Relaxed surfaces of As3Co2WTiLi (P3m1)

Miller indices refer to the conventional cell with roughly a = 3.9 Å, c = 9.8 Å. A slab's termination, or an adsorbate's site, needn't be the most stable one. Unless it was free, the lattice is the bulk crystal's, which may come from another functional.

A (0001) slab (6 As, 4 Co, 2 Li, 2 Ti and 2 W atoms), relaxed in r2SCAN with the first 7 atoms held:
16
Lattice="3.8894 0 0 -1.9447 3.3683 0 0 0 32.6308" pbc="T T F"
Ti 0 0 12.609
As 1.945 1.123 13.865
Li 0 2.246 15.362
As 0 0 17.269
Co 0 2.246 18.331
W 1.945 1.123 19.009
As 0 2.246 20.701
As 0 0 7.434
Co 0 2.246 8.44
W 1.945 1.123 9.113
As 0 2.246 10.805
Co 1.945 1.123 11.46
Co 1.945 1.123 21.356
Ti 0 0 22.457
As 1.945 1.123 23.791
Li 0 2.246 24.825

A (11-20) slab (18 As, 12 Co, 6 Li, 6 Ti and 6 W atoms), relaxed in r2SCAN:
48
Lattice="6.7366 0 0 0 9.8986 0 0 0 24.4635" pbc="T T F"
As 6.654 0.563 7.15
As 2.201 3.469 7.212
As 4.658 6.386 7.154
Ti 0 5.028 7.404
Co 2.196 1.12 7.459
W 4.484 1.826 7.465
Co 4.518 4.097 7.497
Li 2.669 7.988 7.678
Li 5.631 8.051 9.127
Ti 3.324 5.223 9.234
As 1.098 6.531 9.213
As 3.324 0.079 9.271
W 1.088 1.797 9.307
Co 1.093 4.135 9.34
Co 5.547 1.103 9.358
As 5.605 3.46 9.385
As 6.711 0.057 11.25
Co 2.232 1.072 11.246
As 4.457 6.538 11.185
W 4.462 1.771 11.295
As 2.236 3.474 11.257
Co 4.474 4.13 11.281
Ti 6.721 5.315 11.261
Li 2.178 8.018 11.278
As 3.343 0.057 13.214
Co 5.6 1.072 13.217
W 1.094 1.771 13.168
As 5.605 3.474 13.207
Co 1.106 4.13 13.183
Ti 3.353 5.315 13.203
Li 5.547 8.018 13.186
As 1.089 6.538 13.279
Co 2.179 1.103 15.105
As 2.236 3.46 15.078
Co 4.461 4.135 15.124
As 6.692 0.079 15.193
W 4.457 1.797 15.157
Ti 6.692 5.223 15.23
As 4.467 6.531 15.25
Li 2.262 8.051 15.337
Li 6.037 7.988 16.785
Co 5.564 1.12 17.004
W 1.115 1.826 16.998
Co 1.149 4.097 16.967
Ti 3.369 5.028 17.06
As 3.286 0.563 17.314
As 5.569 3.469 17.252
As 1.289 6.386 17.31

A (0001) slab (12 As, 8 Co, 4 Li, 4 Ti and 4 W atoms), relaxed in r2SCAN with the first 18 atoms held:
32
Lattice="3.8894 0 0 0 6.7366 0 0 0 34.5371" pbc="T T F"
As 0 2.246 12.709
As 1.945 5.614 12.709
Co 1.945 1.123 13.355
Co 0 4.491 13.355
Ti 0 0 14.515
Ti 1.945 3.368 14.515
As 1.945 1.123 15.772
As 0 4.491 15.772
Li 0 2.246 17.269
Li 1.945 5.614 17.269
As 0 0 19.175
As 1.945 3.368 19.175
Co 0 2.246 20.237
Co 1.945 5.614 20.237
W 1.945 1.123 20.915
W 0 4.491 20.915
As 0 2.246 22.608
As 1.945 5.614 22.608
Li 1.945 5.573 7.894
As 1.945 3.367 9.266
As 0 6.731 9.276
Co 0 2.239 10.328
Co 1.945 5.62 10.357
W 1.945 1.13 11.011
W 0 4.483 11.022
Co 1.945 1.123 23.249
Co 0 4.491 23.241
Ti 1.945 3.384 24.429
Ti 0 6.72 24.424
As 1.945 1.081 25.67
As 0 4.529 25.67
Li 0 2.262 26.686

A (01-14) slab (18 As, 12 Co, 6 Li, 6 Ti and 6 W atoms), relaxed in r2SCAN with the first 27 atoms held:
48
Lattice="3.8894 0 0 0 16.7186 0 0 0 28.6164" pbc="T T F"
As 0 0.027 11.275
Co 1.945 6.966 11.312
As 0 11.112 11.359
Li 0 13.807 11.482
Ti 1.945 11.272 13.036
Co 0 4.276 13.078
W 1.945 5.582 13.196
As 1.945 8.394 13.162
As 1.945 2.742 13.269
Co 0 9.681 13.306
As 1.945 13.826 13.353
Li 1.945 16.522 13.476
Ti 0 13.987 15.03
Co 1.945 6.99 15.072
W 0 8.296 15.19
As 0 11.108 15.156
As 0 5.456 15.264
Co 1.945 12.395 15.301
As 0 16.541 15.347
Li 0 2.518 15.47
Ti 1.945 16.701 17.025
Co 0 9.705 17.066
W 1.945 11.011 17.185
As 1.945 13.823 17.15
As 1.945 2.536 17.341
As 1.945 8.171 17.258
Co 0 15.11 17.295
As 0 5.349 7.392
Li 0 7.793 7.761
Ti 1.945 5.651 8.951
As 1.945 8.27 9.296
As 1.945 2.802 9.367
Co 0 4.055 9.382
Li 1.945 10.683 9.859
Ti 0 8.467 11.047
As 0 5.571 11.126
Co 1.945 1.384 11.307
W 0 2.684 11.277
Li 1.945 5.268 17.083
Ti 0 2.379 19.045
Co 1.945 12.412 19.052
As 0 10.887 19.237
W 0 13.692 19.177
As 0 16.482 19.154
Co 1.945 1.06 19.276
Co 0 15.167 21.006
W 1.945 16.458 21.133
As 1.945 13.752 21.179

A (10-13) slab (15 As, 10 Co, 5 Li, 5 Ti and 5 W atoms), relaxed in r2SCAN with the first 21 atoms held:
40
Lattice="3.8894 0 0 1.9447 14.1454 0 0 0 29.1186" pbc="T T F"
Ti 1.945 1.292 11.925
As 3.889 2.973 12.037
Co 3.889 9.307 12.084
Li 1.945 4.823 12.32
Co 3.889 13.021 12.667
As 3.889 6.959 12.896
W 1.945 8.979 13.354
As 3.889 10.965 13.777
Ti 1.945 13.031 14.282
As 1.945 0.567 14.394
Co 1.945 6.9 14.441
Li 3.889 2.417 14.677
Co 1.945 10.615 15.024
As 1.945 4.553 15.254
W 3.889 6.573 15.711
As 1.945 8.559 16.134
Ti 3.889 10.625 16.639
Co 3.889 4.494 16.798
As 1.945 12.306 16.751
Li 1.945 0.01 17.034
Co 3.889 8.209 17.381
Co 3.889 14.036 7.456
As 3.889 11.839 8.229
W 1.945 13.805 8.7
As 1.945 1.57 9.045
Co 1.945 11.69 9.736
Co 3.889 1.295 10.342
As 1.945 9.369 10.561
W 3.889 11.377 10.986
As 1.945 13.375 11.428
As 3.889 2.328 17.997
W 1.945 4.021 18.075
As 3.889 6.108 18.407
Ti 1.945 8.08 19.036
Li 1.945 11.353 19.051
As 3.889 9.803 19.197
Co 1.945 5.69 19.637
Ti 3.889 5.489 20.948
Li 3.889 8.608 21.461
As 1.945 7.042 21.614

A (0001) slab (18 As, 12 Co, 6 Li, 6 Ti and 6 W atoms), relaxed in r2SCAN with the first 27 atoms held:
48
Lattice="6.7366 0 0 3.3683 5.8341 0 0 0 34.5371" pbc="T T F"
As 2.246 0 12.709
As 5.614 1.945 12.709
As 2.246 3.889 12.709
Co 4.491 0 13.355
Co 1.123 1.945 13.355
Co 4.491 3.889 13.355
Ti 0 0 14.515
Ti 3.368 1.945 14.515
Ti 6.737 3.889 14.515
As 4.491 0 15.772
As 1.123 1.945 15.772
As 4.491 3.889 15.772
Li 2.246 0 17.269
Li 5.614 1.945 17.269
Li 2.246 3.889 17.269
As 0 0 19.175
As 3.368 1.945 19.175
As 6.737 3.889 19.175
Co 2.246 0 20.237
Co 5.614 1.945 20.237
Co 2.246 3.889 20.237
W 4.491 0 20.915
W 1.123 1.945 20.915
W 4.491 3.889 20.915
As 2.246 0 22.608
As 5.614 1.945 22.608
As 2.246 3.889 22.608
Li 2.246 3.889 7.87
As 0.001 0.002 9.272
As 3.369 1.943 9.272
As 6.735 3.889 9.272
Co 2.246 0 10.338
Co 5.614 1.945 10.338
Co 2.246 3.889 10.371
W 4.489 0.004 11.008
W 1.12 1.941 11.008
W 4.496 3.889 11.008
Co 4.49 0.001 23.264
Co 1.122 1.943 23.264
Co 4.493 3.889 23.264
Ti 0 0 24.406
Ti 3.368 1.945 24.406
Ti 6.737 3.889 24.406
As 1.147 1.987 25.678
As 4.442 3.889 25.678
As 7.884 5.791 25.678
Li 2.246 0 26.651
Li 5.614 1.945 26.651
